Computed properties of KVHFBr2 (Pmmm)

KVHFBr2 was derived from KTiF2Cl2 (P4/mmm; itself a constructed crystal) by replacing Ti by V, then replacing 50% of the F by H in an ordered pattern, then replacing Cl by Br.

Method
We optimised the atoms and lattice with plane-wave PBEsol in GPAW, keeping the symmetry. We then ran TASK (VASP) on the result. For comparison we relaxed it with the machine-learned potential SevenNet-0.

Computing times, on virtual CPUs of a shared AMD EPYC server
Method | k-points | One run
PBEsol (GPAW) | 11×11×5 | 4.6 min on 8 CPUs
TASK (VASP) | 11×11×5 | not given
HSE06 (VASP) | 6×6×3 | not given
SevenNet-0 | n/a | under 1 s on 1 CPU
One run is the wall time to compute the 6-atom cell from scratch, at fixed geometry with those k-points, plus any analysis of its bands, orbitals and charges, which differs between methods.

The formation energy's elemental references include the Br2 molecule. TASK is a meta-GGA for band gaps, whose exchange depends strongly on the kinetic energy density, with LDA correlation. The density of states is a broadened average over interpolated bands, and can be 20% or more from the value at the Fermi level itself. Bulk KVHFBr2 was computed with parallel spins. At its relaxed geometry under PBEsol, one antiparallel start ends about 130 meV per magnetic atom higher, and no other order was tried.

Structure
The crystal is orthorhombic (Pmmm). Its primitive cell in fractional coordinates:
a, b, c = 3.717, 3.863, 8.649 Å; α, β, γ = 90°, 90°, 90°
H 0 0.5 0.5
F 0.5 0 0.5
Br 0.5 0.5 0.2116
Br 0.5 0.5 0.7884
K 0 0 0
V 0.5 0.5 0.5

Properties
Property | Method and value
Formation energy (eV/atom) | PBEsol gives −1.365
Spin moment per atom (μB) | PBEsol gives 0.33, TASK gives 0.33
Volume per atom (Å³) | PBEsol gives 20.70, SevenNet-0 gives 22.72
Bulk modulus (GPa) | SevenNet-0 gives 34
Density of states at E_F (states/eV per atom) | PBEsol gives 0.49, TASK gives 0.41

It has no band gap in PBEsol, and the states at the Fermi level are mainly V d. PBEsol+DMFT in the program w2dynamics has no result, as its Monte Carlo chains stayed in different states.

Stability
At 0 K, SevenNet-0 finds a vibration that is very soft or unstable.